Relaxed point defects in Bi2CdO4 (I41/amd)

Each is one defect in a periodic cell, named by the atoms that it adds and removes. Nearby atoms may have rearranged, and its site needn't be the most stable one. Unless it was free, the lattice is the bulk crystal's, which may come from another functional.

Bi in place of one O atom (Bi33Cd16O63, charge -3), loosely relaxed in r2SCAN:
112
Lattice="-7.2884 -7.2884 -4.6655 7.2884 -7.2884 4.6655 -14.5768 0 9.331" pbc="T T T"
O -7.219 -7.624 -2.246
Bi -2.337 -8.691 -1.211
O -2.171 -6.609 -1.213
O -9.951 -8.613 -1.143
O -4.471 -8.566 -1.123
O -5.656 -5.243 -1.129
O -3.171 -3.703 -0.772
Bi -5.259 -10.913 -0.185
Cd -8.887 -7.235 0.269
Cd -5.605 -7.219 0.252
Bi -5.009 -3.703 0.275
O -3.313 -10.872 0.525
O -2.14 -13.693 1.033
O -1.989 -8.071 1.049
Bi -12.542 -5.938 1.05
O -12.524 -8.068 1.059
Bi -1.906 -5.939 1.117
O -5.708 -12.494 1.184
O -4.012 -5.854 1.246
O -10.442 -5.821 1.232
Bi -2.043 -1.212 1.249
O -4.186 -1.339 1.282
O -5.702 -9.4 1.357
O -8.796 -9.327 1.532
Bi 0.168 -9.033 2.023
Bi 0.05 -12.856 2.068
Bi -7.237 -5.863 2.214
Cd -3.602 -12.532 2.31
Cd -11.081 -9.34 2.296
Cd -3.455 -9.316 2.253
O 0.281 -7.044 2.627
O -14.813 -7.028 2.733
Bi -7.18 -9.683 2.935
O -12.232 -5.641 3.253
O -2.226 -5.587 3.29
O 2.903 -5.855 3.436
Bi 5.05 -5.908 3.386
O -4.902 -13.902 3.489
O -1.529 -12.574 3.513
O -13.217 -9.391 3.496
O -1.347 -9.439 3.497
O 1.678 -9.424 3.524
Bi -4.805 -1.416 3.464
O 5.071 -8.005 3.572
Bi -10.003 -5.738 3.584
Bi -4.515 -5.72 3.578
O -10.467 -7.814 3.732
O -4.017 -7.785 3.743
O -3.909 -10.861 3.902
O -10.773 -10.856 4.1
Bi -12.768 -3.564 4.384
Cd -13.016 -7.297 4.547
Cd -1.597 -7.352 4.584
Bi -1.775 -3.58 4.61
Cd -16.268 -7.316 4.666
Cd 1.718 -7.348 4.658
Bi -2.045 -10.97 4.929
Bi -12.681 -10.928 4.933
O -10.816 -3.573 5.139
O -3.774 -3.547 5.23
Bi -4.866 -8.593 5.632
Bi -9.776 -8.621 5.651
O -19.584 -6.445 5.748
O -16.105 -5.144 5.75
O -9.577 -6.512 5.844
O -5.083 -6.492 5.813
O -9.736 -0.832 5.83
Bi -9.62 -13.308 5.877
O -11.771 -13.171 5.915
O -17.589 -8.687 5.938
O -13.016 -5.146 5.865
O -13.078 -1.976 5.872
O -2.785 -8.757 6
O -11.871 -8.732 5.951
Bi -19.76 -8.539 5.964
O -1.63 -5.235 5.976
O 0.046 -7.617 6.106
O -14.61 -7.563 6.234
Bi -7.335 -5.749 6.684
Bi -7.453 -1.681 6.69
Cd -18.143 -5.266 6.951
Cd -11.021 -5.269 7.033
Cd -3.661 -5.252 7.092
Cd -11.103 -2.062 7.076
Bi -14.596 -5.728 7.22
Bi 0.018 -5.813 7.28
O -7.34 -7.555 7.702
O -10.213 -8.718 8.021
O -4.527 -8.743 8.026
O -10.257 -13.237 8.097
O -5.782 -5.154 8.122
O -8.87 -5.123 8.136
Bi -12.366 -13.19 8.168
Bi -12.312 -8.731 8.193
O -12.463 -6.615 8.239
O -8.956 -2.089 8.199
Bi -2.433 -8.771 8.253
O -2.368 -6.635 8.31
O -12.524 -0.727 8.304
O -11.314 -3.684 8.687
Bi -9.343 -10.905 8.972
Cd -8.965 -7.285 9.286
Cd -5.725 -7.263 9.31
Bi -9.443 -3.656 9.596
O -11.244 -10.924 9.799
O -8.83 -9.375 10.415
O -12.181 -8.123 10.42
O -10.232 -5.922 10.535
Bi -12.4 -6.033 10.587
O -7.41 -6.942 11.157
Cd -10.829 -9.378 11.663
Bi -7.353 -8.863 11.96

Bi in place of one O atom (Bi33Cd16O63, charge +2, atomic moments summing to 0.8 μB), loosely relaxed in r2SCAN:
112
Lattice="-7.2884 -7.2884 -4.6655 7.2884 -7.2884 4.6655 -14.5768 0 9.331" pbc="T T T"
O -7.32 -7.467 -1.629
O -4.409 -9.159 -1.434
Bi -2.256 -8.618 -1.359
O -5.711 -5.038 -1.289
O -3.058 -6.665 -1.086
O -11.455 -6.733 -1.003
Cd -9.218 -7.433 -0.463
Cd -5.381 -7.373 -0.483
O -3.343 -3.494 -0.41
Bi -5.297 -10.928 -0.233
Bi -5.338 -3.505 0.191
O -3.451 -10.836 0.733
Bi -2.35 -1.549 0.921
O -2.07 -13.945 1
O -2.121 -7.903 1.03
Bi -2.64 -5.842 0.988
O -8.895 -9.233 1.145
O -5.785 -9.191 1.078
O -12.361 -8.027 1.095
Bi -11.892 -5.931 1.067
O -5.703 -12.619 1.302
O -4.765 -6.063 1.318
O -9.723 -6.068 1.365
Bi -7.305 -6.015 1.547
Bi -0.038 -12.951 1.978
Bi -14.557 -8.863 2.045
Bi -0.044 -8.734 1.992
Cd -3.525 -12.564 2.122
Cd -3.652 -9.144 2.206
Cd -10.953 -9.32 2.323
Bi -7.315 -8.879 2.573
Bi -7.261 -12.884 2.768
O -14.634 -7.027 3.033
O 0.051 -6.917 3.017
O -2.87 -1.957 3.219
O -1.616 -12.299 3.373
O 1.53 -9.291 3.443
O -1.646 -9.242 3.409
O 4.924 -8.087 3.44
Bi 5.136 -5.993 3.387
O -11.674 -5.867 3.409
O -2.85 -5.711 3.366
O 2.999 -5.7 3.416
Bi -5.05 -1.375 3.404
O -13.016 -9.404 3.491
O -9.62 -8.056 3.692
O -4.865 -7.993 3.668
Bi -9.642 -5.903 3.905
Bi -4.882 -5.838 3.883
O -10.661 -10.86 4.266
Bi -12.542 -3.663 4.355
Bi -1.922 -3.647 4.417
O -3.939 -10.816 4.57
Cd -12.996 -7.285 4.595
Cd -16.237 -7.247 4.62
Cd -1.603 -7.169 4.56
Cd 1.702 -7.161 4.56
Bi -1.894 -10.759 4.873
Bi -12.628 -10.924 4.955
O -10.695 -3.868 5.333
O -3.792 -3.8 5.369
Bi -19.578 -8.846 5.611
O -19.848 -6.714 5.702
Bi -9.75 -8.829 5.802
Bi -4.794 -8.819 5.777
O -17.479 -8.633 5.808
O -13.187 -5.299 5.765
O -16.223 -5.197 5.839
O -13.012 -2.141 5.813
O -9.466 -0.756 5.805
O -11.731 -13.286 5.869
Bi -9.603 -13.219 5.907
O -11.867 -8.665 5.939
O -2.667 -8.56 5.948
O 2.845 -8.541 5.857
O -4.91 -6.609 5.921
O -1.398 -5.359 5.92
O -9.636 -6.672 5.951
Cd -18.398 -5.262 6.728
O -14.924 -7.591 6.766
Bi -7.246 -5.78 6.805
Cd -10.847 -2.131 6.924
Cd -10.974 -5.291 7.117
Cd -3.571 -5.232 7.129
O 0.25 -7.662 7.233
Bi -14.573 -1.707 7.237
Bi -14.621 -5.597 7.267
O -7.24 -7.618 7.756
Bi -12.449 -13.348 8.03
O -10.304 -13.141 8.114
O -4.239 -8.897 8.126
O -10.302 -8.74 8.13
O -8.828 -2.184 8.119
O -12.244 -0.871 8.128
Bi -12.406 -8.611 8.208
Bi -2.094 -8.609 8.17
O -12.466 -6.473 8.235
O -8.816 -5.203 8.173
O -5.705 -5.169 8.156
O -2.224 -6.499 8.327
O -11.214 -3.672 8.866
Bi -9.389 -10.943 9.015
Cd -8.901 -7.364 9.295
Cd -5.566 -7.412 9.26
Bi -9.252 -3.662 9.597
O -11.273 -10.869 9.915
O -8.783 -9.393 10.423
O -12.399 -7.937 10.437
O -10.13 -5.961 10.52
Bi -12.243 -5.819 10.498
O -7.26 -7.01 11.3
Cd -11.002 -9.327 11.555

Bi in place of one O atom (Bi33Cd16O63, charge +4, atomic moments summing to 0.7 μB), loosely relaxed in r2SCAN:
112
Lattice="-7.2884 -7.2884 -4.6655 7.2884 -7.2884 4.6655 -14.5768 0 9.331" pbc="T T T"
Bi -6.878 -5.52 -2.496
O -4.507 -8.427 -1.339
O -7.346 -7.162 -1.324
Bi -2.391 -8.551 -1.173
O -5.22 -4.996 -1.225
O -2.153 -6.396 -0.977
Bi -5.501 -10.789 -0.387
O -3.391 -10.835 -0.425
Cd -9.053 -7.511 0.052
Cd -5.699 -7.243 0.197
Bi -5.296 -3.647 0.392
O -3.211 -3.291 0.48
O -10.253 -5.81 0.903
O -5.89 -12.313 1.086
O -9.093 -9.606 1.144
O -12.191 -8.194 1.1
O -2.643 -8.167 1.086
Bi -2.441 -1.394 1.123
O -2.265 -13.042 1.171
O -5.678 -9.333 1.203
Bi -2.058 -10.875 1.342
Bi -12.428 -6.089 1.33
Bi -2.45 -6.052 1.328
O -4.585 -5.689 1.346
O -7.615 -7.187 1.808
Bi 0.424 -8.95 2.128
Cd -4.136 -13.031 2.338
Cd -10.92 -9.403 2.49
Bi -7.41 -9.112 2.631
Cd -3.973 -8.894 2.784
O -14.359 -7.026 2.793
O -0.252 -7.293 3.167
O -3.466 -11.103 3.331
O 2.714 -5.831 3.277
O -0.609 -11.077 3.406
O -3.265 -6.633 3.396
O -11.482 -6.09 3.355
Bi -9.348 -6.108 3.381
Bi 4.848 -5.794 3.408
O 1.951 -9.285 3.543
O -3.002 -1.594 3.454
Bi -5.129 -1.454 3.54
O -12.976 -9.436 3.566
O -16.022 -9.334 3.561
O -9.412 -8.198 3.65
O 4.934 -7.931 3.666
Bi -5.186 -5.834 3.744
O -5.526 -13.921 3.759
O -5.771 -8.087 3.86
O -10.621 -11.032 4.092
Bi -2.204 -3.718 4.292
Bi -12.444 -3.584 4.409
Cd 1.465 -7.133 4.644
Cd -16.015 -7.273 4.665
Cd -12.829 -7.294 4.668
O -4.233 -3.951 4.702
Cd -1.793 -7.365 4.875
Bi -2.146 -11.063 4.979
Bi -12.482 -10.977 5.022
O -10.508 -3.401 5.181
O -3.211 -9.081 5.295
O -9.365 -6.476 5.688
Bi -19.527 -8.632 5.783
O -19.593 -6.5 5.753
O -15.918 -5.175 5.774
O -1.851 -5.249 5.823
O -12.809 -5.146 5.819
O -12.997 -2.094 5.838
O -11.578 -13.168 5.919
Bi -9.463 -13.191 5.882
O -11.534 -8.671 5.898
O -17.432 -8.631 5.852
O -4.965 -6.578 5.875
O -9.466 -0.773 5.857
Bi -5.255 -8.659 6.006
Bi -9.393 -8.597 5.952
O 2.895 -7.961 6.135
O -14.375 -7.525 6.379
O -0.131 -7.522 6.356
Bi -7.245 -5.608 6.734
Bi -7.192 -1.71 6.77
Cd -17.972 -5.335 6.866
Cd -10.78 -5.194 6.944
Cd -10.897 -2.021 7.084
Bi -14.401 -5.632 7.246
Cd -3.661 -5.372 7.185
Bi -0.222 -5.649 7.256
O -7.251 -7.569 7.475
Bi -12.261 -8.592 8.013
Bi -12.192 -13.157 8.148
O -10.07 -13.171 8.135
O -10.124 -8.639 8.147
O -4.301 -8.567 8.096
O -8.794 -5.143 8.148
O -12.191 -6.495 8.163
O -12.298 -0.688 8.196
O -2.126 -6.6 8.347
O -5.759 -5.211 8.268
Bi -2.247 -8.768 8.477
O -11.163 -3.609 8.754
Bi -9.223 -10.869 9.075
Cd -8.816 -7.231 9.322
Cd -5.642 -7.261 9.374
Bi -9.271 -3.608 9.63
O -11.069 -10.918 10.031
O -12.475 -7.944 10.416
Bi -12.289 -5.785 10.351
O -8.766 -9.334 10.531
O -10.208 -5.876 10.476
O -7.235 -6.95 11.004
Cd -10.815 -9.149 11.524
Bi -7.217 -8.796 11.948

Bi in place of one O atom (Bi33Cd16O63, charge -2, atomic moments summing to 0.6 μB), loosely relaxed in r2SCAN:
112
Lattice="-7.2884 -7.2884 -4.6655 7.2884 -7.2884 4.6655 -14.5768 0 9.331" pbc="T T T"
O -7.218 -7.639 -2.233
Bi -2.308 -8.678 -1.23
O -9.981 -8.627 -1.168
O -2.184 -6.591 -1.198
O -4.442 -8.587 -1.144
O -8.805 -5.301 -1.141
O -5.683 -5.248 -1.116
O -3.214 -3.693 -0.748
Bi -5.234 -10.916 -0.207
Cd -8.945 -7.226 0.206
Cd -5.549 -7.208 0.19
Bi -5.038 -3.692 0.278
O -3.306 -10.878 0.545
O -2.159 -13.708 1.043
O -12.512 -8.08 1.048
O -1.985 -8.07 1.047
Bi -12.546 -5.952 1.055
Bi -1.913 -5.943 1.112
O -5.722 -12.46 1.193
O -10.45 -5.807 1.227
Bi -2.064 -1.229 1.233
O -5.684 -9.383 1.322
O -4.015 -5.834 1.25
O -4.211 -1.377 1.264
O -8.83 -9.328 1.49
Bi 0.165 -9.029 2.031
Bi 0.046 -12.878 2.057
Cd -3.608 -12.534 2.314
Cd -11.088 -9.355 2.29
Cd -3.444 -9.319 2.259
Bi -7.246 -6.271 2.334
O -14.806 -7.029 2.714
O 0.264 -7.048 2.668
Bi -7.189 -9.472 2.866
O -12.23 -5.65 3.266
O -2.25 -5.607 3.316
Bi 5.052 -5.909 3.389
O 2.904 -5.847 3.449
O -4.936 -13.913 3.475
O -13.216 -9.398 3.491
O -1.343 -9.446 3.516
O 1.673 -9.42 3.534
Bi -4.83 -1.433 3.459
O 5.065 -8.008 3.572
Bi -10.031 -5.727 3.592
Bi -4.489 -5.712 3.59
O -10.474 -7.812 3.726
O -4.015 -7.786 3.745
O -3.863 -10.871 3.922
O -10.768 -10.862 4.092
Bi -12.782 -3.553 4.38
Cd -1.589 -7.368 4.591
Cd -13.025 -7.307 4.553
Bi -1.775 -3.583 4.573
Cd -16.262 -7.306 4.66
Cd 1.719 -7.34 4.66
Bi -2.024 -10.981 4.936
Bi -12.675 -10.933 4.933
O -10.812 -3.572 5.087
O -3.773 -3.566 5.192
Bi -9.791 -8.602 5.663
Bi -4.843 -8.573 5.66
O -9.608 -6.487 5.832
O -5.028 -6.471 5.814
O -19.584 -6.444 5.752
O -16.114 -5.129 5.758
O -9.749 -0.832 5.825
Bi -9.606 -13.308 5.886
O -11.759 -13.166 5.91
O -17.574 -8.681 5.925
Bi -19.747 -8.544 5.949
O -13.014 -5.123 5.867
O -13.071 -1.972 5.868
O -2.769 -8.794 5.998
O -11.88 -8.734 5.955
O -1.604 -5.198 5.979
O 0.052 -7.607 6.152
O -14.617 -7.545 6.237
Bi -7.334 -5.735 6.698
Bi -7.451 -1.691 6.688
Cd -18.151 -5.252 6.951
Cd -11.031 -5.268 7.052
Cd -3.628 -5.258 7.117
Cd -11.103 -2.062 7.077
Bi -14.595 -5.706 7.219
Bi 0.021 -5.818 7.269
O -7.34 -7.55 7.694
O -10.222 -8.697 8.022
O -4.514 -8.703 8.016
O -10.25 -13.228 8.097
O -5.778 -5.159 8.126
O -8.865 -5.122 8.139
Bi -12.361 -13.185 8.165
Bi -12.32 -8.725 8.206
O -8.953 -2.087 8.191
Bi -2.424 -8.789 8.276
O -12.477 -6.606 8.25
O -2.28 -6.648 8.296
O -12.516 -0.721 8.301
O -11.307 -3.677 8.687
Bi -9.349 -10.897 8.976
Cd -8.962 -7.279 9.291
Cd -5.732 -7.253 9.317
Bi -9.435 -3.646 9.597
O -11.25 -10.911 9.806
O -8.833 -9.368 10.419
O -12.201 -8.117 10.432
O -10.239 -5.918 10.542
Bi -12.403 -6.024 10.591
O -7.413 -6.938 11.155
Cd -10.836 -9.372 11.662
Bi -7.352 -8.859 11.958

Bi in place of one Cd atom (Bi33Cd15O64, charge +3), loosely relaxed in r2SCAN:
112
Lattice="-7.2884 -7.2884 -4.6655 7.2884 -7.2884 4.6655 -14.5768 0 9.331" pbc="T T T"
Bi -5.214 -8.465 -3.313
Cd -3.642 -5.242 -2.311
O -7.116 -7.612 -2.075
O -4.415 -8.594 -1.201
Bi -2.311 -8.604 -1.063
O -2.174 -6.49 -1.086
O -5.764 -5.236 -1.122
O -3.355 -3.692 -0.601
Bi -5.253 -10.931 -0.247
Cd -8.888 -7.298 0.014
Cd -5.703 -7.246 0.069
Bi -5.239 -3.672 0.287
O -3.347 -10.875 0.584
O -2.182 -13.786 1.047
O -2.253 -8.028 1.103
Bi -12.254 -5.828 1.058
O -5.707 -12.471 1.172
O -8.84 -9.389 1.181
O -5.764 -9.389 1.168
O -12.554 -7.952 1.15
O -10.168 -5.91 1.239
Bi -2.261 -5.9 1.184
O -4.352 -1.378 1.233
Bi -2.223 -1.327 1.17
O -4.37 -5.861 1.263
O -7.309 -7.015 1.704
Bi 0.022 -12.874 2.02
Bi -14.519 -8.859 2.114
Bi 0.03 -8.942 2.056
Cd -3.574 -12.51 2.292
Cd -10.964 -9.309 2.268
Cd 3.664 -9.375 2.371
Cd -3.631 -9.342 2.351
Bi -7.292 -8.894 2.602
O 0.113 -7.005 2.827
O -14.649 -7.001 3.197
O -17.498 -6.21 3.417
O 2.896 -5.939 3.419
O -11.722 -5.804 3.387
O -2.836 -1.379 3.424
Bi -4.971 -1.321 3.408
O -1.497 -12.57 3.522
O -12.955 -9.396 3.484
O -1.512 -9.389 3.495
O 1.551 -9.423 3.498
Bi 5.031 -5.97 3.454
Bi -9.614 -5.913 3.505
Bi -4.95 -5.939 3.536
O -2.835 -5.921 3.461
O -4.92 -13.798 3.553
O -5.009 -8.056 3.557
O 5.052 -8.073 3.553
O -9.649 -8.044 3.579
O -16.106 -9.216 3.711
O -3.874 -10.975 4.095
O -10.62 -11.047 4.213
Bi -12.564 -3.605 4.345
Bi -2.011 -3.662 4.416
Bi -16.19 -7.28 4.688
Cd -12.787 -7.274 4.659
Cd -1.561 -7.324 4.69
Cd 1.62 -7.317 4.66
Bi -12.564 -10.962 4.949
Bi -1.97 -10.951 4.937
O -10.643 -3.57 5.144
O -3.899 -3.651 5.299
O -16.115 -5.321 5.647
Bi -9.638 -13.198 5.654
O -19.646 -6.395 5.725
Bi -4.945 -8.689 5.796
Bi -9.613 -8.644 5.797
O -5.04 -6.567 5.78
O -9.614 -6.523 5.775
O -12.989 -5.179 5.813
O -1.508 -5.222 5.837
O -13.04 -2.074 5.821
O -9.526 -0.769 5.777
O -11.726 -13.23 5.905
O -2.839 -8.753 5.907
O -11.722 -8.732 5.941
O -17.515 -8.318 5.944
O -14.656 -7.549 6.183
O 0.097 -7.59 6.405
Bi -7.256 -5.701 6.735
Cd -10.967 -5.253 6.98
Cd -3.634 -5.254 6.993
Cd -10.991 -1.998 6.971
Bi -14.503 -5.668 7.235
Bi 0.038 -5.693 7.253
Bi -14.555 -1.647 7.297
O -7.345 -7.555 7.662
Bi -12.382 -13.295 8.11
O -10.197 -8.69 8.133
O -4.423 -8.704 8.082
O -5.714 -5.196 8.143
Bi -12.306 -8.717 8.228
Bi -2.323 -8.744 8.241
O -12.573 -6.607 8.176
O -2.272 -6.585 8.22
O -8.785 -5.108 8.187
O -12.496 -0.797 8.273
O -11.234 -3.643 8.544
Bi -9.377 -10.812 8.991
Cd -5.729 -7.314 9.31
Cd -8.896 -7.272 9.362
Bi -9.48 -3.747 9.628
O -11.213 -10.92 9.928
O -12.262 -8.094 10.425
O -8.808 -9.431 10.466
O -10.249 -5.853 10.496
Bi -12.404 -6.013 10.625
O -7.319 -7 11.167

Bi in place of one Cd atom (Bi33Cd15O64, charge +1), relaxed in r2SCAN:
112
Lattice="-7.2884 -7.2884 -4.6655 7.2884 -7.2884 4.6655 -14.5768 0 9.331" pbc="T T T"
Cd -3.624 -5.207 -2.308
O -7.273 -7.564 -1.793
O -4.474 -8.647 -1.212
O -5.747 -5.181 -1.158
O -2.243 -6.582 -1.111
Bi -2.374 -8.718 -1.042
O -3.358 -3.655 -0.561
Bi -5.299 -10.922 -0.273
Cd -8.87 -7.297 -0.029
Cd -5.731 -7.264 0.029
Bi -5.261 -3.643 0.284
O -3.37 -10.871 0.519
O -2.253 -13.783 1.084
O -2.317 -8.051 1.13
O -12.4 -7.999 1.105
Bi -12.249 -5.879 1.109
Bi -2.314 -5.933 1.149
O -5.72 -12.459 1.178
O -8.838 -9.397 1.152
O -5.763 -9.401 1.183
O -10.15 -5.918 1.216
O -4.425 -5.879 1.24
O -4.401 -1.375 1.232
Bi -2.284 -1.326 1.171
O -7.317 -7.017 1.756
Bi 0.019 -12.939 2.052
Bi -14.528 -8.885 2.061
Bi 0.006 -8.906 2.076
Cd -3.623 -12.497 2.314
Cd -10.937 -9.343 2.292
Cd -3.674 -9.353 2.363
Cd 3.663 -9.326 2.367
Bi -7.31 -8.918 2.608
O 0.006 -7.004 2.909
O -14.571 -7.052 3.096
O -12.958 -9.421 3.446
O -11.676 -5.858 3.406
O -2.89 -5.904 3.428
O 2.861 -5.89 3.417
O -2.893 -1.385 3.432
O -1.521 -12.467 3.485
O -1.547 -9.388 3.502
O 1.539 -9.39 3.506
Bi -9.563 -5.963 3.475
Bi -5.004 -5.948 3.508
Bi 4.98 -5.927 3.498
Bi -5.009 -1.323 3.466
O -5.001 -13.789 3.557
O -9.582 -8.081 3.568
O -5.061 -8.063 3.574
O 5.035 -8.038 3.583
O -3.911 -10.958 4.095
O -10.646 -11.033 4.153
Bi -2.044 -3.65 4.379
Bi -12.531 -3.633 4.392
Bi -16.25 -7.287 4.655
Cd -12.843 -7.293 4.664
Cd -1.6 -7.294 4.67
Cd 1.593 -7.283 4.66
Bi -12.583 -10.955 4.921
Bi -2.005 -10.928 4.939
O -10.626 -3.602 5.226
O -3.929 -3.645 5.263
Bi -9.647 -13.118 5.688
O -9.576 -6.546 5.746
Bi -9.589 -8.658 5.835
Bi -4.984 -8.662 5.837
O -19.538 -6.505 5.752
O -5.035 -6.548 5.761
O -16.092 -5.151 5.812
O -1.526 -5.189 5.808
O -13.03 -2.088 5.833
O -9.506 -0.689 5.784
O -11.746 -13.213 5.866
O -11.702 -8.738 5.928
O -2.867 -8.709 5.914
Bi -19.623 -8.61 5.877
O -12.988 -5.173 5.856
O -17.513 -8.858 5.969
O -14.597 -7.531 6.234
O 0.032 -7.566 6.406
Bi -7.293 -5.706 6.706
Cd -10.934 -5.272 7.001
Cd -3.661 -5.238 6.971
Cd -10.9 -2.07 6.971
Bi -14.527 -5.693 7.264
Bi 0.004 -5.67 7.251
Bi -14.539 -1.597 7.289
O -7.286 -7.602 7.564
O -10.207 -12.966 8.011
Bi -12.319 -13.223 8.105
O -10.165 -8.66 8.113
O -4.405 -8.699 8.101
O -5.758 -5.197 8.133
Bi -12.263 -8.704 8.227
Bi -2.296 -8.66 8.207
O -12.421 -6.589 8.212
O -2.286 -6.538 8.19
O -8.818 -5.246 8.164
O -8.777 -2.147 8.196
O -12.225 -0.75 8.239
O -11.201 -3.696 8.669
Bi -9.304 -10.852 9.056
Cd -5.719 -7.312 9.302
Cd -8.852 -7.285 9.356
Bi -9.351 -3.73 9.61
O -11.179 -10.853 9.958
O -12.32 -8.064 10.443
O -8.79 -9.338 10.52
Bi -12.318 -5.957 10.514
O -10.201 -5.909 10.551
O -7.246 -6.973 11.136

Bi in place of one Cd atom (Bi33Cd15O64, charge +2, atomic moments summing to 0.9 μB), relaxed in r2SCAN:
112
Lattice="-7.2884 -7.2884 -4.6655 7.2884 -7.2884 4.6655 -14.5768 0 9.331" pbc="T T T"
Cd -3.626 -5.222 -2.31
O -7.151 -7.6 -2.012
O -4.442 -8.615 -1.19
Bi -2.335 -8.65 -1.068
O -2.2 -6.532 -1.097
O -5.758 -5.221 -1.117
O -3.346 -3.678 -0.602
Bi -5.266 -10.928 -0.247
Cd -8.879 -7.294 0.002
Cd -5.704 -7.245 0.061
Bi -5.227 -3.662 0.291
O -3.358 -10.872 0.581
O -2.182 -13.775 1.053
O -12.457 -7.991 1.117
O -2.264 -8.046 1.111
Bi -12.259 -5.866 1.08
O -5.715 -12.471 1.176
O -8.843 -9.405 1.187
O -5.771 -9.396 1.179
O -10.167 -5.903 1.235
Bi -2.26 -5.925 1.177
O -4.341 -1.369 1.232
Bi -2.214 -1.313 1.172
O -4.37 -5.862 1.264
O -7.313 -7.016 1.694
Bi 0.029 -12.889 2.033
Bi -14.516 -8.886 2.076
Bi 0.029 -8.936 2.064
Cd -3.582 -12.509 2.294
Cd -10.944 -9.333 2.279
Cd 3.662 -9.357 2.363
Cd -3.641 -9.344 2.358
Bi -7.297 -8.888 2.607
O 0.089 -7.006 2.844
O -14.593 -7.032 3.104
Bi 5.027 -5.956 3.442
O 2.893 -5.921 3.423
O -11.719 -5.822 3.395
O -2.83 -1.383 3.428
Bi -4.962 -1.333 3.426
O -4.937 -13.804 3.546
O -1.5 -12.548 3.516
O -12.957 -9.413 3.452
O -1.512 -9.388 3.506
O 1.554 -9.413 3.507
Bi -9.611 -5.912 3.508
Bi -4.941 -5.928 3.544
O -2.828 -5.929 3.455
O -16.071 -9.329 3.618
O 5.05 -8.06 3.558
O -9.626 -8.042 3.572
O -5.02 -8.047 3.559
O -3.879 -10.963 4.083
O -10.638 -11.037 4.194
Bi -2 -3.673 4.415
Bi -12.572 -3.608 4.354
Bi -16.213 -7.287 4.68
Cd -12.828 -7.275 4.657
Cd -1.561 -7.332 4.698
Cd 1.625 -7.308 4.66
Bi -12.584 -10.958 4.935
Bi -1.982 -10.947 4.942
O -10.639 -3.563 5.126
O -3.897 -3.675 5.274
Bi -9.662 -13.173 5.679
O -19.6 -6.431 5.745
O -16.105 -5.217 5.739
Bi -4.956 -8.684 5.804
Bi -9.616 -8.649 5.806
O -5.024 -6.564 5.776
O -9.62 -6.526 5.765
O -12.988 -5.16 5.834
O -1.511 -5.222 5.844
O -13.039 -2.074 5.825
O -9.571 -0.742 5.795
O -11.761 -13.203 5.891
O -2.85 -8.757 5.918
O -11.727 -8.729 5.92
O -17.541 -8.556 5.94
Bi -19.757 -8.512 5.985
O -14.605 -7.524 6.253
O 0.087 -7.59 6.395
Bi -7.277 -5.704 6.722
Cd -10.964 -5.263 6.999
Cd -3.637 -5.257 6.998
Cd -10.984 -2.022 6.985
Bi 0.036 -5.703 7.262
Bi -14.511 -5.65 7.261
Bi -14.566 -1.628 7.289
O -7.332 -7.57 7.628
O -10.231 -13.277 8.071
Bi -12.379 -13.248 8.123
O -10.202 -8.67 8.108
O -4.439 -8.691 8.084
O -5.735 -5.19 8.13
Bi -12.306 -8.693 8.214
O -12.5 -6.579 8.203
O -2.278 -6.58 8.226
O -8.807 -5.16 8.171
Bi -2.339 -8.734 8.262
O -12.445 -0.764 8.262
O -11.224 -3.647 8.579
Bi -9.36 -10.842 9.017
Cd -8.901 -7.279 9.348
Cd -5.742 -7.305 9.311
Bi -9.429 -3.722 9.607
O -11.217 -10.9 9.929
O -12.29 -8.088 10.43
O -8.816 -9.393 10.471
O -10.242 -5.879 10.515
Bi -12.384 -5.996 10.597
O -7.327 -6.992 11.144
